Relaxed structures from a DFT study of the reaction Al* + WF6(g) → [1 W in Al's place, with 3 F adsorbed]* + AlF3(g) at a top Al atom (originally bonded to 3 O) on bare α-Al2O3(0001)

They can include metastable forms and reference structures, such as a clean host or a free molecule. Learned potentials proposed many of the starting structures, and made any amorphous part.

A slab (Al55F3O84W), relaxed in r2SCAN+rVV10 with the first 35 atoms held:
143
Lattice="12.5758 0 0 -6.2879 10.891 0 0 0 27.5" pbc="T T F"
Al 0.001 0 6
Al 8.085 1.556 6
Al 3.594 3.112 6
Al -0.897 4.668 6
Al 7.187 6.224 6
Al 2.696 7.78 6
Al -1.796 9.335 6
O 11.002 0.59 6.137
O 1.299 1.069 6.137
O 3.871 1.453 6.137
O 6.511 2.146 6.137
O 9.383 2.625 6.137
O -0.621 3.009 6.137
O 2.019 3.702 6.137
O 4.892 4.181 6.137
O 7.464 4.565 6.137
O -2.472 5.258 6.137
O 0.401 5.737 6.137
O 2.972 6.121 6.137
O 5.612 6.814 6.137
O -4.091 7.293 6.137
O -1.519 7.677 6.137
O 1.121 8.369 6.137
O 3.994 8.848 6.137
O 6.565 9.233 6.137
O -3.37 9.925 6.137
O -0.498 10.404 6.137
O 2.074 10.789 6.137
Al 5.391 1.038 7.002
Al 0.899 2.594 7.002
Al 8.984 4.149 7.002
Al 4.492 5.705 7.002
Al 0.001 7.261 7.002
Al -4.491 8.817 7.002
Al 3.594 10.373 7.002
Al 2.695 0.519 7.287
Al 10.783 2.072 7.282
Al 6.287 3.629 7.281
Al 1.798 5.188 7.28
Al -2.693 6.746 7.284
Al 5.39 8.3 7.281
Al 0.897 9.851 7.284
O 4.275 0.064 8.282
O 6.789 0.566 8.284
O 9.594 0.938 8.281
O -0.221 1.622 8.287
O 2.297 2.116 8.281
O 5.105 2.492 8.286
O 7.87 3.176 8.293
O 10.377 3.668 8.286
O 0.609 4.037 8.271
O 3.381 4.732 8.271
O 5.898 5.226 8.281
O 8.695 5.596 8.29
O -1.115 6.282 8.277
O 1.402 6.783 8.279
O 4.209 7.16 8.273
O 6.975 7.838 8.284
O -3.096 8.337 8.281
O -0.287 8.716 8.274
O 2.486 9.406 8.272
O 4.997 9.896 8.277
O -4.779 10.261 8.274
Al -0.894 4.662 9.131
Al 8.087 1.55 9.159
Al 3.584 3.115 9.17
Al 7.189 6.225 9.161
Al 2.698 7.794 9.174
Al -1.797 9.337 9.178
Al -6.28 10.884 9.171
Al 5.38 1.036 9.592
Al 0.894 2.582 9.619
Al 8.977 4.145 9.61
Al 4.496 5.717 9.566
Al 0.015 7.271 9.61
Al -4.488 8.815 9.594
Al 3.591 10.362 9.586
O 1.107 0.944 10.446
O 0.225 5.592 10.443
O 2.996 6.343 10.438
O -1.518 7.893 10.428
O 1.32 8.272 10.44
O 8.367 0.109 10.474
O 11.172 0.471 10.463
O 3.867 1.671 10.473
O 6.695 2.057 10.492
O 9.205 2.535 10.51
O -0.639 3.24 10.491
O 2.178 3.616 10.461
O 4.685 4.098 10.461
O 7.465 4.765 10.507
O -2.312 5.149 10.487
O 5.789 6.702 10.466
O 8.31 7.166 10.498
O 3.81 8.755 10.475
O 6.573 9.427 10.483
O -3.202 9.807 10.484
O -0.686 10.318 10.477
Al 10.816 2.034 11.426
Al 6.22 3.645 11.409
Al 1.845 5.248 11.364
Al -2.618 6.779 11.422
Al 2.675 0.525 11.48
Al 5.364 8.307 11.478
Al 0.871 9.811 11.499
Al 8.091 1.514 11.717
Al -0.901 4.718 11.673
Al 7.143 6.23 11.721
Al 0.006 0.017 11.757
Al 3.531 3.096 11.764
Al 2.639 7.772 11.778
Al -1.777 9.318 11.777
O 1.485 6.626 12.529
O 6.956 0.463 12.622
O 9.607 1.165 12.631
O -0.387 1.565 12.571
O 2.406 2.009 12.587
O 5.106 2.696 12.596
F 0.584 4.126 12.632
O 3.145 4.641 12.598
O 6.046 5.103 12.615
O -1.273 6.182 12.578
O 4.191 7.343 12.609
O 6.783 7.735 12.622
O -2.933 8.194 12.601
O -0.269 8.847 12.572
O 2.297 9.314 12.629
O 5.158 9.796 12.62
O -4.779 10.472 12.637
O -2.206 10.853 12.623
O 7.705 3.069 12.707
O -1.975 3.594 12.707
O 8.667 5.785 12.723
Al 5.373 1.032 12.807
Al 4.459 5.689 12.825
Al -4.497 8.814 12.787
Al 3.588 10.384 12.828
Al 0.906 2.431 13.328
Al -0.008 7.245 13.258
W 9.003 4.138 13.378
F 0.004 7.216 14.913
F 0.852 2.652 14.954
O 8.974 4.128 15.074

A slab (Al55F3O84W), relaxed in r2SCAN+rVV10 with the first 35 atoms held:
143
Lattice="12.5758 0 0 -6.2879 10.891 0 0 0 27.5" pbc="T T F"
Al 0.001 0 6
Al 8.085 1.556 6
Al 3.594 3.112 6
Al -0.897 4.668 6
Al 7.187 6.224 6
Al 2.696 7.78 6
Al -1.796 9.335 6
O 11.002 0.59 6.137
O 1.299 1.069 6.137
O 3.871 1.453 6.137
O 6.511 2.146 6.137
O 9.383 2.625 6.137
O -0.621 3.009 6.137
O 2.019 3.702 6.137
O 4.892 4.181 6.137
O 7.464 4.565 6.137
O -2.472 5.258 6.137
O 0.401 5.737 6.137
O 2.972 6.121 6.137
O 5.612 6.814 6.137
O -4.091 7.293 6.137
O -1.519 7.677 6.137
O 1.121 8.369 6.137
O 3.994 8.848 6.137
O 6.565 9.233 6.137
O -3.37 9.925 6.137
O -0.498 10.404 6.137
O 2.074 10.789 6.137
Al 5.391 1.038 7.002
Al 0.899 2.594 7.002
Al 8.984 4.149 7.002
Al 4.492 5.705 7.002
Al 0.001 7.261 7.002
Al -4.491 8.817 7.002
Al 3.594 10.373 7.002
Al 2.696 0.519 7.284
Al 10.781 2.072 7.283
Al 6.285 3.63 7.285
Al 1.801 5.185 7.28
Al -2.695 6.745 7.281
Al 5.389 8.3 7.281
Al 0.899 9.853 7.283
O 4.28 0.062 8.283
O 6.791 0.561 8.286
O 9.596 0.937 8.282
O -0.215 1.624 8.283
O 2.299 2.116 8.28
O 5.108 2.481 8.282
O 7.872 3.175 8.293
O 10.38 3.675 8.29
O 0.608 4.044 8.28
O 3.374 4.725 8.274
O 5.896 5.223 8.277
O 8.696 5.599 8.289
O -1.119 6.289 8.279
O 1.396 6.783 8.271
O 4.204 7.148 8.261
O 6.978 7.843 8.275
O -3.087 8.34 8.287
O -0.289 8.715 8.278
O 2.477 9.402 8.274
O 4.998 9.896 8.277
O -4.773 10.271 8.278
Al 2.7 7.777 9.142
Al 0.006 0 9.178
Al 8.089 1.546 9.153
Al 3.593 3.105 9.179
Al -0.897 4.676 9.152
Al 7.179 6.226 9.154
Al -1.788 9.346 9.18
Al 5.391 1.036 9.601
Al 0.906 2.593 9.587
Al 8.974 4.152 9.608
Al 4.472 5.699 9.601
Al 0.012 7.268 9.583
Al -4.483 8.823 9.581
Al 3.591 10.347 9.622
O 4.695 4.064 10.427
O 2.963 6.33 10.45
O 5.78 6.714 10.441
O 3.813 8.703 10.424
O 8.375 0.115 10.48
O 11.181 0.472 10.451
O 1.1 0.983 10.485
O 3.878 1.66 10.482
O 6.704 2.057 10.501
O 9.205 2.53 10.502
O -0.641 3.229 10.476
O 2.184 3.588 10.478
O 7.467 4.769 10.502
O -2.31 5.151 10.502
O 0.207 5.637 10.464
O 8.298 7.176 10.481
O -1.502 7.89 10.468
O 1.293 8.264 10.457
O 6.582 9.44 10.456
O -3.194 9.816 10.48
O -0.67 10.316 10.5
Al 10.804 2.029 11.359
Al 6.21 3.678 11.423
Al -2.678 6.78 11.405
Al 5.388 8.308 11.395
Al 2.682 0.532 11.481
Al 1.834 5.172 11.496
Al 0.969 9.833 11.549
Al 8.091 1.505 11.706
Al -0.872 4.702 11.712
Al 7.097 6.223 11.721
Al 2.66 7.729 11.677
Al 3.598 3.147 11.782
Al -1.788 9.352 11.763
Al 6.223 10.875 11.793
O 6.997 0.457 12.645
F 9.62 1.208 12.555
O -0.451 1.555 12.594
O 2.47 2.019 12.63
O 5.144 2.689 12.601
O 0.601 4.236 12.616
O 3.249 4.695 12.577
O 6.011 5.124 12.583
O -1.329 6.188 12.625
O 1.539 6.651 12.594
O 6.776 7.74 12.594
O -2.941 8.218 12.593
O -0.279 8.91 12.64
O 2.35 9.237 12.613
O 5.141 9.737 12.573
O -4.793 10.486 12.622
O -2.198 10.865 12.635
O 7.726 3.044 12.728
O -2.031 3.588 12.695
O 8.659 5.82 12.695
O 4.166 7.418 12.711
Al 5.404 1.027 12.79
Al 0.887 2.579 12.801
Al -0.015 7.253 12.839
Al -4.515 8.825 12.779
Al 4.49 5.706 13.296
W 8.976 4.175 13.377
Al 3.836 9.132 13.518
F 4.52 5.747 14.948
O 9.01 4.187 15.075
F 3.828 9.299 15.15

A slab (Al55F3O84W), relaxed in r2SCAN+rVV10 with the first 35 atoms held:
143
Lattice="12.5758 0 0 -6.2879 10.891 0 0 0 27.5" pbc="T T F"
Al 0.001 0 6
Al 8.085 1.556 6
Al 3.594 3.112 6
Al -0.897 4.668 6
Al 7.187 6.224 6
Al 2.696 7.78 6
Al -1.796 9.335 6
O 11.002 0.59 6.137
O 1.299 1.069 6.137
O 3.871 1.453 6.137
O 6.511 2.146 6.137
O 9.383 2.625 6.137
O -0.621 3.009 6.137
O 2.019 3.702 6.137
O 4.892 4.181 6.137
O 7.464 4.565 6.137
O -2.472 5.258 6.137
O 0.401 5.737 6.137
O 2.972 6.121 6.137
O 5.612 6.814 6.137
O -4.091 7.293 6.137
O -1.519 7.677 6.137
O 1.121 8.369 6.137
O 3.994 8.848 6.137
O 6.565 9.233 6.137
O -3.37 9.925 6.137
O -0.498 10.404 6.137
O 2.074 10.789 6.137
Al 5.391 1.038 7.002
Al 0.899 2.594 7.002
Al 8.984 4.149 7.002
Al 4.492 5.705 7.002
Al 0.001 7.261 7.002
Al -4.491 8.817 7.002
Al 3.594 10.373 7.002
Al 2.696 0.519 7.283
Al 10.783 2.072 7.279
Al 6.284 3.633 7.284
Al 1.804 5.189 7.281
Al -2.696 6.746 7.282
Al 5.387 8.297 7.285
Al 0.9 9.848 7.282
O 4.276 0.062 8.283
O 6.786 0.559 8.283
O 9.596 0.941 8.278
O -0.213 1.624 8.282
O 2.302 2.117 8.279
O 5.109 2.481 8.282
O 7.88 3.169 8.298
O 10.381 3.67 8.299
O 0.611 4.047 8.276
O 3.375 4.726 8.269
O 5.901 5.22 8.271
O 8.697 5.596 8.29
O -1.121 6.29 8.279
O 1.392 6.789 8.271
O 4.203 7.152 8.266
O 6.979 7.846 8.275
O -3.09 8.339 8.287
O -0.292 8.717 8.279
O 2.476 9.402 8.279
O 4.996 9.898 8.274
O -4.775 10.271 8.281
Al 8.085 1.536 9.136
Al -0.889 4.685 9.147
Al 3.596 3.117 9.177
Al 7.174 6.227 9.156
Al 2.697 7.773 9.181
Al -1.796 9.341 9.176
Al -6.283 10.886 9.17
Al 5.38 1.038 9.595
Al 0.925 2.596 9.576
Al 8.979 4.152 9.61
Al 4.472 5.719 9.613
Al 0.02 7.274 9.586
Al -4.5 8.818 9.593
Al 3.59 10.337 9.607
O 11.171 0.483 10.44
O 4.694 4.069 10.423
O 2.948 6.335 10.437
O 5.806 6.707 10.43
O 3.809 8.723 10.439
O 8.369 0.125 10.466
O 1.099 0.983 10.481
O 3.876 1.659 10.481
O 6.706 2.066 10.489
O 9.22 2.512 10.544
O -0.618 3.242 10.457
O 2.187 3.59 10.475
O 7.481 4.754 10.504
O -2.302 5.144 10.503
O 0.209 5.645 10.469
O 8.305 7.174 10.482
O -1.505 7.89 10.469
O 1.291 8.266 10.471
O 6.567 9.443 10.476
O -3.199 9.814 10.483
O -0.676 10.317 10.492
Al 10.854 2.059 11.294
Al 6.202 3.688 11.408
Al -2.68 6.778 11.407
Al 2.685 0.53 11.479
Al 1.854 5.196 11.5
Al 5.342 8.286 11.5
Al 0.933 9.822 11.498
Al 8.053 1.512 11.679
Al -0.862 4.71 11.709
Al 7.094 6.23 11.723
Al 3.593 3.142 11.78
Al 2.729 7.76 11.772
Al -1.795 9.347 11.763
Al 6.247 10.863 11.764
O 6.985 0.455 12.627
F 9.594 1.024 12.621
O -0.461 1.553 12.57
O 2.465 2.011 12.627
O 5.15 2.683 12.588
O 0.6 4.237 12.615
O 3.245 4.673 12.582
O 6.05 5.093 12.588
O -1.327 6.183 12.631
O 1.554 6.672 12.615
O 4.236 7.292 12.58
O 6.79 7.749 12.611
O -2.936 8.216 12.601
O -0.284 8.91 12.633
O 2.334 9.314 12.588
O 5.105 9.794 12.588
O -4.791 10.487 12.628
O -2.2 10.862 12.637
O -2.033 3.546 12.667
O 8.669 5.816 12.681
Al 5.396 1.026 12.808
Al 0.885 2.58 12.797
O 7.766 2.995 12.767
Al -0.01 7.254 12.833
Al -4.505 8.829 12.801
Al 4.507 5.693 13.28
Al 3.609 10.187 13.346
W 8.991 4.175 13.37
F 4.546 5.67 14.937
F 3.559 10.534 14.951
O 9.064 4.204 15.065

A slab (Al55F3O84W), relaxed in r2SCAN+rVV10 with the first 35 atoms held:
143
Lattice="12.5758 0 0 -6.2879 10.891 0 0 0 27.5" pbc="T T F"
Al 0.001 0 6
Al 8.085 1.556 6
Al 3.594 3.112 6
Al -0.897 4.668 6
Al 7.187 6.224 6
Al 2.696 7.78 6
Al -1.796 9.335 6
O 11.002 0.59 6.137
O 1.299 1.069 6.137
O 3.871 1.453 6.137
O 6.511 2.146 6.137
O 9.383 2.625 6.137
O -0.621 3.009 6.137
O 2.019 3.702 6.137
O 4.892 4.181 6.137
O 7.464 4.565 6.137
O -2.472 5.258 6.137
O 0.401 5.737 6.137
O 2.972 6.121 6.137
O 5.612 6.814 6.137
O -4.091 7.293 6.137
O -1.519 7.677 6.137
O 1.121 8.369 6.137
O 3.994 8.848 6.137
O 6.565 9.233 6.137
O -3.37 9.925 6.137
O -0.498 10.404 6.137
O 2.074 10.789 6.137
Al 5.391 1.038 7.002
Al 0.899 2.594 7.002
Al 8.984 4.149 7.002
Al 4.492 5.705 7.002
Al 0.001 7.261 7.002
Al -4.491 8.817 7.002
Al 3.594 10.373 7.002
Al 2.699 0.511 7.286
Al 10.773 2.072 7.28
Al 6.291 3.631 7.281
Al 1.805 5.196 7.28
Al -2.697 6.75 7.284
Al 5.387 8.295 7.285
Al 0.897 9.85 7.288
O 4.275 0.066 8.277
O 6.793 0.562 8.284
O 9.598 0.939 8.279
O -0.214 1.618 8.295
O 2.298 2.131 8.293
O 5.122 2.48 8.272
O 7.883 3.171 8.289
O 10.402 3.663 8.305
O 0.596 4.037 8.281
O 3.358 4.701 8.29
O 5.893 5.218 8.276
O 8.7 5.594 8.286
O -1.121 6.293 8.271
O 1.392 6.78 8.272
O 4.202 7.151 8.264
O 6.979 7.851 8.279
O -3.1 8.348 8.278
O -0.289 8.717 8.273
O 2.483 9.402 8.271
O 4.992 9.892 8.271
O -4.786 10.293 8.299
Al -0.903 4.711 9.141
Al 8.09 1.545 9.165
Al 3.642 3.081 9.174
Al 7.185 6.229 9.164
Al 2.695 7.785 9.181
Al -1.797 9.34 9.18
Al 6.26 10.864 9.191
Al 0.889 2.599 9.484
Al 5.401 1.025 9.606
Al 8.971 4.139 9.614
Al 4.488 5.713 9.606
Al 0.018 7.282 9.623
Al -4.49 8.82 9.609
Al 3.577 10.346 9.596
O 4.656 4.058 10.437
O 2.963 6.341 10.404
O 5.805 6.715 10.425
O -1.527 7.891 10.429
O 1.32 8.273 10.442
O 8.363 0.107 10.472
O 11.169 0.46 10.457
O 3.881 1.669 10.462
O 6.705 2.061 10.492
O 9.213 2.525 10.513
O 7.468 4.761 10.491
O -2.297 5.134 10.478
O 0.213 5.595 10.451
O 8.311 7.17 10.489
O 3.809 8.747 10.468
O 6.572 9.463 10.485
O -3.194 9.822 10.482
O -0.68 10.306 10.475
O 1.112 1.074 10.553
O -0.56 3.188 10.6
O 2.027 3.556 10.611
Al 6.214 3.672 11.428
Al 1.886 5.289 11.428
Al -2.648 6.787 11.43
Al 2.745 0.502 11.524
Al 10.767 1.993 11.463
Al 5.334 8.256 11.505
Al 0.88 9.795 11.503
Al 8.077 1.509 11.724
Al -0.924 4.756 11.698
Al 7.097 6.218 11.727
Al 3.606 3.135 11.837
Al 2.669 7.75 11.802
Al -1.764 9.305 11.779
Al 6.267 10.848 11.814
Al 0.926 2.507 12.047
O 1.469 6.646 12.547
O 6.966 0.445 12.63
O 9.591 1.133 12.642
O -0.41 1.541 12.574
O 2.471 1.997 12.602
O 5.151 2.674 12.616
O 3.196 4.688 12.565
O 6.007 5.102 12.563
O -1.295 6.206 12.591
O 4.202 7.282 12.565
O 6.783 7.74 12.611
O -2.933 8.203 12.605
O -0.265 8.847 12.577
O 2.293 9.296 12.634
O 5.134 9.765 12.65
O -4.763 10.45 12.622
O -2.171 10.836 12.644
O 7.716 3.059 12.717
O -2.006 3.6 12.697
F 0.56 4.165 12.662
O 8.66 5.801 12.7
Al -4.497 8.798 12.839
Al 5.397 1.019 12.874
Al 3.571 10.358 12.893
Al 4.475 5.694 13.28
Al -0.018 7.256 13.282
W 8.984 4.16 13.386
F 4.551 5.667 14.93
F -0.05 7.233 14.934
O 8.985 4.152 15.081

A slab (Al55F3O84W), relaxed in r2SCAN+rVV10 with the first 35 atoms held:
143
Lattice="12.5758 0 0 -6.2879 10.891 0 0 0 27.5" pbc="T T F"
Al 0.001 0 6
Al 8.085 1.556 6
Al 3.594 3.112 6
Al -0.897 4.668 6
Al 7.187 6.224 6
Al 2.696 7.78 6
Al -1.796 9.335 6
O 11.002 0.59 6.137
O 1.299 1.069 6.137
O 3.871 1.453 6.137
O 6.511 2.146 6.137
O 9.383 2.625 6.137
O -0.621 3.009 6.137
O 2.019 3.702 6.137
O 4.892 4.181 6.137
O 7.464 4.565 6.137
O -2.472 5.258 6.137
O 0.401 5.737 6.137
O 2.972 6.121 6.137
O 5.612 6.814 6.137
O -4.091 7.293 6.137
O -1.519 7.677 6.137
O 1.121 8.369 6.137
O 3.994 8.848 6.137
O 6.565 9.233 6.137
O -3.37 9.925 6.137
O -0.498 10.404 6.137
O 2.074 10.789 6.137
Al 5.391 1.038 7.002
Al 0.899 2.594 7.002
Al 8.984 4.149 7.002
Al 4.492 5.705 7.002
Al 0.001 7.261 7.002
Al -4.491 8.817 7.002
Al 3.594 10.373 7.002
Al 2.696 0.516 7.284
Al 10.782 2.075 7.284
Al 6.289 3.63 7.274
Al 1.795 5.189 7.279
Al -2.691 6.743 7.285
Al 5.389 8.3 7.284
Al 0.898 9.852 7.285
O 4.275 0.06 8.284
O 6.793 0.556 8.276
O 9.604 0.933 8.281
O -0.215 1.612 8.287
O 2.292 2.11 8.271
O 5.103 2.487 8.271
O 7.876 3.176 8.279
O 10.385 3.669 8.288
O 0.607 4.043 8.277
O 3.367 4.737 8.261
O 5.895 5.233 8.272
O 8.7 5.602 8.281
O -1.113 6.288 8.276
O 1.398 6.789 8.276
O 4.205 7.163 8.287
O 6.971 7.847 8.282
O -3.089 8.343 8.29
O -0.286 8.712 8.277
O 2.486 9.397 8.287
O 4.999 9.892 8.29
O -4.777 10.267 8.291
Al 8.096 1.547 9.149
Al 3.577 3.111 9.134
Al 7.188 6.233 9.144
Al -0.892 4.675 9.169
Al 2.682 7.781 9.19
Al -1.785 9.333 9.188
Al -6.283 10.885 9.187
Al 5.38 1.016 9.601
Al 0.888 2.586 9.587
Al 9.009 4.146 9.615
Al 4.465 5.742 9.588
Al 0.009 7.268 9.587
Al -4.479 8.825 9.596
Al 3.6 10.353 9.594
O 6.719 2.049 10.424
O 4.681 4.092 10.381
O 8.379 0.105 10.471
O 11.177 0.466 10.487
O 1.119 0.974 10.495
O 3.878 1.683 10.463
O 9.18 2.531 10.507
O -0.628 3.212 10.473
O 2.179 3.588 10.455
O 7.47 4.768 10.455
O -2.286 5.152 10.473
O 0.213 5.644 10.473
O 2.957 6.348 10.453
O 5.803 6.672 10.492
O 8.309 7.184 10.471
O -1.5 7.886 10.477
O 1.295 8.266 10.487
O 3.825 8.738 10.502
O 6.588 9.421 10.508
O -3.187 9.824 10.503
O -0.68 10.295 10.465
Al 6.23 3.633 11.161
Al -2.666 6.751 11.438
Al 2.734 0.534 11.509
Al 10.771 2.062 11.453
Al 1.8 5.195 11.463
Al 5.388 8.256 11.519
Al 0.892 9.867 11.491
Al 8.095 1.541 11.728
Al 3.584 3.13 11.701
Al -0.926 4.675 11.744
Al 7.2 6.194 11.712
Al 2.715 7.76 11.783
Al -1.781 9.381 11.789
Al -6.275 10.884 11.773
O 5.202 2.73 12.483
F -2.016 3.54 12.543
O 3.22 4.657 12.53
F 8.71 5.8 12.524
O 6.938 0.494 12.576
O 9.599 1.164 12.625
O -0.402 1.536 12.62
O 2.501 2.033 12.632
O 0.597 4.248 12.61
O 6.086 5.018 12.607
O -1.323 6.184 12.618
O 1.564 6.667 12.631
O 6.815 7.686 12.644
O -2.916 8.222 12.61
O -0.271 8.919 12.641
O 2.313 9.31 12.628
O 5.174 9.77 12.644
O -4.75 10.475 12.646
O 4.156 0.034 12.652
F 7.62 3.091 12.663
O 4.234 7.282 12.654
Al 0.909 2.597 12.774
Al -0.016 7.252 12.778
Al -4.492 8.807 12.776
Al 3.602 10.39 12.798
Al 5.428 1.076 13.19
Al 4.437 5.663 13.199
W 6.203 3.699 14.226
O 5.813 1.982 14.73
O 4.869 4.813 14.752
O 7.536 4.14 15.177

A slab (Al55F3O84W), relaxed in r2SCAN+rVV10 with the first 35 atoms held:
143
Lattice="12.5758 0 0 -6.2879 10.891 0 0 0 27.5" pbc="T T F"
Al 0.001 0 6
Al 8.085 1.556 6
Al 3.594 3.112 6
Al -0.897 4.668 6
Al 7.187 6.224 6
Al 2.696 7.78 6
Al -1.796 9.335 6
O 11.002 0.59 6.137
O 1.299 1.069 6.137
O 3.871 1.453 6.137
O 6.511 2.146 6.137
O 9.383 2.625 6.137
O -0.621 3.009 6.137
O 2.019 3.702 6.137
O 4.892 4.181 6.137
O 7.464 4.565 6.137
O -2.472 5.258 6.137
O 0.401 5.737 6.137
O 2.972 6.121 6.137
O 5.612 6.814 6.137
O -4.091 7.293 6.137
O -1.519 7.677 6.137
O 1.121 8.369 6.137
O 3.994 8.848 6.137
O 6.565 9.233 6.137
O -3.37 9.925 6.137
O -0.498 10.404 6.137
O 2.074 10.789 6.137
Al 5.391 1.038 7.002
Al 0.899 2.594 7.002
Al 8.984 4.149 7.002
Al 4.492 5.705 7.002
Al 0.001 7.261 7.002
Al -4.491 8.817 7.002
Al 3.594 10.373 7.002
Al 2.696 0.517 7.283
Al 10.78 2.075 7.285
Al 6.29 3.629 7.276
Al 1.796 5.189 7.28
Al -2.691 6.743 7.282
Al 5.388 8.299 7.284
Al 0.898 9.853 7.286
O 4.273 0.061 8.285
O 6.792 0.555 8.28
O 9.602 0.933 8.283
O -0.216 1.613 8.287
O 2.293 2.111 8.274
O 5.101 2.485 8.271
O 7.876 3.173 8.281
O 10.385 3.67 8.288
O 0.607 4.043 8.278
O 3.369 4.735 8.266
O 5.893 5.232 8.268
O 8.703 5.606 8.273
O -1.113 6.289 8.276
O 1.398 6.788 8.277
O 4.204 7.162 8.287
O 6.972 7.848 8.278
O -3.089 8.345 8.289
O -0.286 8.712 8.276
O 2.485 9.396 8.289
O 4.998 9.891 8.29
O -4.779 10.268 8.291
Al 3.582 3.111 9.14
Al 7.188 6.23 9.132
Al 8.095 1.544 9.168
Al -0.893 4.677 9.169
Al 2.684 7.779 9.192
Al -1.786 9.334 9.185
Al -6.286 10.886 9.187
Al 5.378 1.018 9.601
Al 0.886 2.588 9.586
Al 9.009 4.146 9.612
Al 4.468 5.733 9.593
Al 0.009 7.269 9.585
Al -4.483 8.827 9.59
Al 3.594 10.355 9.594
O 6.703 2.046 10.43
O 4.691 4.083 10.396
O 7.475 4.785 10.427
O 8.382 0.11 10.48
O 11.172 0.465 10.489
O 1.113 0.975 10.493
O 3.878 1.681 10.475
O 9.176 2.537 10.509
O -0.63 3.213 10.475
O 2.177 3.592 10.459
O -2.287 5.154 10.472
O 0.211 5.646 10.476
O 2.958 6.344 10.457
O 5.802 6.682 10.479
O 8.312 7.191 10.467
O -1.501 7.886 10.476
O 1.293 8.264 10.486
O 3.821 8.738 10.505
O 6.587 9.422 10.508
O -3.192 9.824 10.503
O -0.686 10.295 10.464
Al 6.269 3.636 11.182
Al -2.668 6.75 11.435
Al 2.723 0.534 11.506
Al 10.761 2.064 11.453
Al 1.796 5.199 11.469
Al 5.383 8.254 11.518
Al 0.898 9.872 11.481
Al 3.567 3.137 11.706
Al -0.93 4.677 11.742
Al 7.2 6.201 11.686
Al 8.078 1.599 11.777
Al 2.715 7.756 11.789
Al -1.785 9.375 11.781
Al -6.283 10.884 11.773
O 5.141 2.729 12.542
F -2.018 3.543 12.546
O 3.207 4.658 12.548
F 8.7 5.806 12.524
O 6.933 0.48 12.57
O 9.595 1.171 12.635
O -0.413 1.534 12.62
O 2.484 2.029 12.628
O 0.589 4.251 12.614
O 6.066 5.033 12.552
O -1.329 6.184 12.62
O 1.558 6.668 12.633
O 6.812 7.681 12.638
O -2.919 8.22 12.607
O -0.275 8.922 12.638
O 2.308 9.306 12.629
O 5.167 9.768 12.641
O -4.759 10.475 12.644
O 4.139 0.02 12.656
O 7.544 3.137 12.701
O 4.233 7.273 12.658
Al -4.497 8.807 12.748
Al 0.895 2.598 12.766
Al -0.022 7.255 12.765
Al 3.594 10.393 12.766
Al 5.421 1.048 13.156
Al 4.46 5.644 13.18
W 6.357 3.601 14.08
O 5.906 1.977 14.7
O 5.02 4.713 14.654
F 7.648 4.143 15.269
